Relaxed surfaces of RuGe (Pm-3m)

Miller indices refer to the conventional cell with roughly a = 3.0 Å. A slab's termination, or an adsorbate's site, needn't be the most stable one. Unless it was free, the lattice is the bulk crystal's, which may come from another functional.

A (210) slab (24 Ge and 24 Ru atoms), relaxed in r2SCAN:
48
Lattice="6.019 0 0 0 6.7294 0 0 0 30.5706" pbc="T T F"
Ge 1.505 6.322 7.395
Ru 3.025 1.416 8.108
Ru 6.004 1.416 8.108
Ge 4.514 3.453 8.382
Ge 1.505 3.313 8.465
Ru 0.022 5.267 9.216
Ru 2.988 5.267 9.216
Ge 4.514 0.551 9.823
Ge 1.505 0.703 9.941
Ru 3.012 2.692 10.676
Ru 6.017 2.692 10.676
Ge 1.505 4.671 11.174
Ge 4.514 4.662 11.234
Ru 3.014 6.7 11.9
Ru 6.015 6.7 11.9
Ge 1.505 2.024 12.594
Ge 4.514 1.994 12.576
Ru 3.011 4.051 13.31
Ru 6.017 4.051 13.31
Ge 1.505 6.046 13.925
Ge 4.514 6.049 13.943
Ru 3.01 1.33 14.592
Ru 6.018 1.33 14.592
Ge 1.505 3.368 15.294
Ge 4.514 3.362 15.277
Ru 0.001 5.399 15.978
Ru 3.009 5.399 15.978
Ge 1.505 0.681 16.628
Ge 4.514 0.683 16.645
Ru 0.002 2.678 17.26
Ru 3.007 2.678 17.26
Ge 1.505 4.735 17.995
Ge 4.514 4.706 17.977
Ru 0.004 0.029 18.671
Ru 3.005 0.029 18.671
Ge 1.505 2.068 19.337
Ge 4.514 2.058 19.397
Ru 0.002 4.037 19.895
Ru 3.007 4.037 19.895
Ge 4.514 6.027 20.63
Ge 1.505 6.178 20.747
Ru 3.031 1.463 21.355
Ru 5.997 1.463 21.355
Ge 4.514 3.417 22.105
Ge 1.505 3.276 22.189
Ru 0.015 5.314 22.463
Ru 2.994 5.314 22.463
Ge 4.514 0.407 23.176
